Relaxed structures: Im-3m Mo(111) on Fm-3m Co(111)

1 cell of Mo(111) on 3 of Co(111), with [1-10] along [1-21]; the film is strained by −3.7% and −3.7% in the plane and +3.5% along its normal. The learned potential PET-MAD placed the film on the substrate, for up to three pairs of terminations. DFT then relaxed up to 6 Å on each side of the interface, with the rest of the substrate held and the rest of the film rigid, and the same atoms of each slab alone.

The interface (Co18Mo13), relaxed in r2SCAN+rVV10:
31
Lattice="0 4.2894 0 -3.7147 -2.1447 0 0 0 35.84" pbc="T T F"
Co -2.477 -1.43 6.523
Co -1.238 0.715 6.523
Co 0 2.86 6.523
Co -1.238 -0.715 8.545
Co -2.477 1.43 8.545
Co 0 1.43 8.545
Co -2.477 0 10.568
Co 0 0 10.568
Co -1.238 2.145 10.568
Co -3.709 0.716 12.576
Co -1.24 0.715 12.578
Co -2.475 2.852 12.577
Co -3.711 -0.717 14.558
Co -1.234 3.571 14.569
Co -2.471 1.427 14.652
Co -2.467 -0.069 16.583
Co -0.062 0.029 16.59
Co -1.178 2.188 16.582
Mo -2.472 1.427 18.53
Mo -1.236 3.568 19.237
Mo -3.704 -0.71 20.197
Mo -2.474 1.422 21.168
Mo -1.235 3.568 22.08
Mo -3.71 -0.721 23.038
Mo -2.48 1.413 23.969
Mo -1.242 3.556 24.945
Mo -0.003 1.412 25.862
Mo -2.479 1.41 26.806
Mo -1.24 3.556 27.802
Mo -0.002 1.409 28.627
Mo -2.474 1.408 29.381

The strained slab of Im-3m Mo(111) alone (Mo13), relaxed in r2SCAN+rVV10:
13
Lattice="0 4.2894 0 -3.7147 -2.1447 0 0 0 24" pbc="T T F"
Mo -2.471 1.434 6.587
Mo -1.233 3.576 7.352
Mo -3.703 -0.701 8.144
Mo -2.472 1.43 9.153
Mo -1.233 -0.712 10.073
Mo -3.709 -0.711 11.051
Mo -2.476 1.425 11.995
Mo -1.238 3.569 12.971
Mo -3.714 -0.721 13.887
Mo -2.475 1.422 14.831
Mo -1.235 3.568 15.827
Mo -3.712 -0.724 16.653
Mo -2.47 1.42 17.406
